Relaxed structures from a DFT study of the aqueous equilibrium [Zn(OH)(H2O)5]⁺ ⇌ [Zn(OH)2(H2O)3] + H2O + H⁺

They can include metastable forms and fragments. Learned potentials proposed many of the starting structures.

A dissolved species (9 H, 5 O and 1 Zn atoms, charge +1, singlet), relaxed in B3LYP-D4 in a continuum of water:
15
pbc="F F F"
Zn -0.188 -0.338 0.169
O -0.749 -2.149 0.364
O 1.339 -0.505 1.703
O -1.623 0.299 -1.343
O -0.906 1.267 1.278
O 1.304 0.388 -1.1
H -1.503 -2.339 -0.212
H 2.073 0.128 1.648
H 1.757 -1.381 1.728
H -1.349 1.049 -1.896
H -1.852 -0.408 -1.969
H -0.276 1.692 1.883
H -1.321 1.987 0.775
H 1.109 0.314 -2.049
H 2.185 -0.004 -0.977

A dissolved species (7 H, 4 O and 1 Zn atoms, charge +1, singlet), relaxed in B3LYP-D4 in a continuum of water:
12
pbc="F F F"
Zn -0.29 0.134 -0.312
O 1.018 -1.442 -0.436
O -1.252 0.842 -1.759
O 0.901 1.353 0.825
O -1.529 -0.733 1.064
H -0.668 1.338 -2.352
H 0.652 -2.257 -0.821
H -1.155 -0.872 1.951
H 1.749 0.976 1.115
H 1.845 -1.272 -0.918
H -2.383 -0.288 1.201
H 1.112 2.222 0.442

A dissolved species (11 H, 6 O and 1 Zn atoms, charge +1, singlet), relaxed in B3LYP-D4 in a continuum of water:
18
pbc="F F F"
Zn 0.225 0.173 0.057
O -1.563 1.34 -0.482
O 0.635 0.069 -2.096
O -1.017 -1.557 -0.329
O 1.801 -1.342 0.265
O 1.327 1.69 0.581
O -0.453 -0.14 2.118
H 0.487 0.908 -2.561
H -1.404 -0.316 2.213
H 2.54 -1.008 0.798
H 1.79 2.046 -0.19
H -1.238 -1.641 -1.271
H -1.65 2.154 0.04
H -0.285 0.64 2.671
H 1.557 -0.168 -2.288
H -2.405 0.87 -0.363
H -1.87 -1.554 0.134
H 1.522 -2.163 0.702

A dissolved species (9 H, 5 O and 1 Zn atoms, charge +1, singlet), relaxed in B3LYP-D4 in a continuum of water:
15
pbc="F F F"
Zn -0.088 -0.415 0.003
O -0.663 -2.227 0.126
O -0.806 1.104 1.239
O -1.498 0.398 -1.458
O 1.355 0.317 -1.305
O 1.547 -0.724 1.401
H -1.427 -2.381 -0.448
H -1.049 1.929 0.787
H -0.216 1.363 1.966
H -1.368 0.041 -2.352
H -2.427 0.209 -1.245
H 2.247 0.417 -0.932
H 1.146 1.168 -1.726
H 1.94 0.078 1.782
H 1.305 -1.277 2.162

A dissolved species (7 H, 4 O and 1 Zn atoms, charge +1, singlet), relaxed in B3LYP-D4 in a continuum of water:
12
pbc="F F F"
Zn -0.276 0.135 -0.317
O 1.054 -1.423 -0.433
O -1.22 0.847 -1.774
O 0.894 1.34 0.858
O -1.525 -0.766 1.029
H -0.645 1.404 -2.318
H 0.673 -2.279 -0.695
H -1.174 -0.886 1.928
H 1.788 1.007 1.048
H 1.819 -1.285 -1.017
H -2.397 -0.35 1.139
H 1.01 2.255 0.552

A dissolved species with 12 outer waters (35 H, 18 O and 1 Zn atoms, charge +1, singlet), relaxed in B3LYP-D4 in a continuum of water:
54
pbc="F F F"
Zn -0.237 -0.497 0.245
O -1.933 -0.024 -1.018
O 0.744 -0.996 -1.627
O -0.964 -2.528 0.304
O 1.623 -1.138 1.246
O 0.254 1.458 0.429
O -1.238 -0.442 2.227
H 1.016 -0.225 -2.184
H -2.106 -0.907 2.169
H 2.18 -0.326 1.297
H 0.008 1.921 -0.388
H -1.054 -2.856 -0.622
H -1.703 0.799 -1.506
H -1.412 0.503 2.453
H 1.571 -1.521 -1.459
H -2.805 0.134 -0.583
H -1.873 -2.515 0.674
H 1.43 -1.404 2.178
O 2.893 -2.446 -0.87
H 2.639 -2.133 0.023
H 3.692 -1.922 -1.119
O 1.56 1.17 -3.063
H 2.399 1.393 -2.581
H 1.812 1.012 -3.985
O 5.011 -0.903 -1.737
H 4.653 0.016 -1.684
H 5.792 -0.902 -1.163
O 2.755 1.347 0.893
H 3.016 1.952 1.603
H 1.755 1.51 0.714
O -3.406 -1.933 1.533
H -3.909 -1.207 1.088
H -4.03 -2.388 2.118
O 3.791 1.559 -1.564
H 3.466 1.568 -0.62
H 4.317 2.365 -1.676
O -0.886 -3.06 -2.408
H -1.692 -2.765 -2.858
H -0.317 -2.256 -2.348
O -3.975 2.485 1.767
H -3 2.492 1.945
H -4.154 3.307 1.286
O -1.328 2.265 2.29
H -0.659 2.052 1.544
H -0.862 2.8 2.949
O -0.846 2.198 -2.241
H -1.241 2.853 -2.835
H 0.003 1.922 -2.661
O 0.676 -1.666 3.753
H 0.451 -2.595 3.915
H -0.133 -1.268 3.351
O -4.333 0.277 0.264
H -5.141 0.353 -0.265
H -4.271 1.11 0.806

A dissolved species with 12 outer waters (35 H, 18 O and 1 Zn atoms, charge +1, singlet), relaxed in B3LYP-D4 in a continuum of water:
54
pbc="F F F"
Zn 0.062 0.018 -0.067
O -1.582 1.494 -0.316
O 0.728 0.436 -2.135
O -1.31 -1.42 -0.714
O 1.579 -1.49 -0.144
O 1.262 1.379 0.796
O -0.696 -0.587 1.964
H 0.264 1.235 -2.473
H -1.673 -0.452 2.013
H 2.42 -1.19 0.254
H 1.348 2.17 0.234
H -1.082 -2.226 -1.248
H -1.76 1.973 0.531
H -0.332 0.065 2.603
H 1.683 0.697 -2.099
H -2.424 1.026 -0.521
H -2.247 -1.178 -0.855
H 1.431 -2.435 0.101
O -0.451 -3.602 -2.02
H 0.137 -3.091 -2.625
H 0.111 -3.884 -1.267
O 1.841 3.575 -1.179
H 1.01 3.438 -1.68
H 2.44 2.877 -1.514
O -0.526 -3.285 2.527
H -0.541 -2.307 2.392
H -0.105 -3.418 3.389
O 0.245 1.746 3.106
H 0.868 2.074 3.77
H 0.74 1.701 2.208
O 3.572 0.248 0.614
H 2.703 0.755 0.793
H 4.186 0.473 1.327
O -2.135 2.54 2.153
H -2.412 3.45 2.331
H -1.277 2.4 2.633
O 3.327 1.259 -1.896
H 4.019 1.061 -2.545
H 3.629 0.878 -1.034
O -0.576 2.841 -2.439
H -1.2 3.202 -3.085
H -1.112 2.496 -1.684
O -3.377 0.1 2.134
H -3.116 1.043 2.264
H -3.898 -0.147 2.913
O 0.927 -4.075 0.388
H 0.408 -3.9 1.218
H 1.613 -4.716 0.625
O 0.885 -1.864 -3.69
H 1.835 -1.993 -3.829
H 0.817 -1.029 -3.169
O -3.757 -0.176 -0.547
H -4.632 -0.047 -0.94
H -3.87 -0.139 0.432

A dissolved species with 12 outer waters (33 H, 17 O and 1 Zn atoms, charge +1, singlet), relaxed in B3LYP-D4 in a continuum of water:
51
pbc="F F F"
Zn -0.398 -0.33 0.279
O -1.238 -1.96 0.953
O 1.01 -0.173 1.881
O -1.894 -0.05 -1.273
O -0.662 1.702 0.538
O 1.117 -0.572 -1.115
H -1.659 -2.421 0.212
H 1.545 0.644 1.761
H 1.633 -0.928 2.008
H -1.554 0.628 -1.902
H -2.01 -0.877 -1.808
H 0.125 2.135 0.938
H -1.478 2.047 0.992
H 0.84 -0.808 -2.036
H 1.871 -1.183 -0.868
O -4.136 0.441 0.369
H -3.416 0.282 -0.28
H -3.966 -0.221 1.084
O 0.137 -3.74 2.309
H -0.405 -3.079 1.768
H 0.093 -4.573 1.817
O 2.469 -2.463 2.167
H 3.052 -2.651 2.917
H 1.66 -3.04 2.275
O 3.101 -2.21 -0.46
H 3.97 -1.791 -0.559
H 2.988 -2.35 0.513
O -0.574 1.653 -3.023
H -0.923 2.389 -3.548
H 0.24 1.987 -2.58
O -3.361 -1.28 2.379
H -2.542 -1.578 1.875
H -3.874 -2.086 2.535
O -1.915 -2.314 -2.785
H -2.631 -2.406 -3.431
H -1.154 -1.946 -3.29
O 3.14 4.419 2.526
H 2.848 5.295 2.227
H 4.105 4.439 2.425
O -2.961 2.52 1.65
H -3.262 3.369 1.292
H -3.503 1.829 1.181
O 0.244 -0.884 -3.683
H -0.051 0.058 -3.689
H 0.878 -0.978 -4.41
O 1.816 2.044 -1.598
H 2.598 2.123 -2.165
H 1.71 1.077 -1.428
O 1.919 2.329 1.199
H 2.371 3.091 1.63
H 2.089 2.392 0.235

A dissolved species with 12 outer waters (33 H, 17 O and 1 Zn atoms, charge +1, singlet), relaxed in B3LYP-D4 in a continuum of water:
51
pbc="F F F"
Zn -0.999 -0.074 0.96
O -1.746 -1.869 0.709
O 0.251 -0.687 2.619
O -2.245 0.747 -0.692
O -1.767 1.324 2.244
O 0.624 0.561 -0.12
H -2.121 -2.217 1.531
H 0.848 0.022 2.949
H 0.863 -1.405 2.332
H -1.782 1.231 -1.426
H -2.686 -0.023 -1.123
H -1.072 2.007 2.472
H -2.523 1.821 1.845
H 0.648 0.244 -1.071
H 1.514 0.35 0.263
O -3.83 2.389 0.808
H -3.734 3.317 0.544
H -3.375 1.869 0.103
O 0.393 3.345 -0.082
H 0.456 2.366 -0.175
H -0.504 3.562 -0.378
O -3.067 -1.724 -1.525
H -3.962 -2.095 -1.535
H -2.682 -1.907 -0.61
O 2.012 -2.528 1.54
H 1.404 -2.952 0.875
H 2.423 -3.25 2.038
O -1.018 1.921 -2.82
H -0.344 1.201 -2.894
H -0.512 2.71 -2.573
O 2.171 1.242 3.189
H 2.755 1.195 3.961
H 2.678 0.862 2.433
O 3.024 -0.085 0.954
H 2.835 -1.041 1.124
H 3.816 -0.05 0.397
O -0.687 -2.568 -2.728
H -0.317 -2.968 -1.908
H -1.598 -2.313 -2.46
O 0.149 -3.42 -0.199
H -0.095 -4.346 -0.047
H -0.609 -2.869 0.194
O 0.651 -0.214 -2.652
H 0.179 -1.084 -2.743
H 1.554 -0.334 -3.03
O 3.192 -0.543 -3.68
H 3.782 -0.967 -3.036
H 3.626 0.299 -3.887
O 0.18 3.106 2.68
H 0.941 2.525 2.902
H 0.304 3.318 1.725
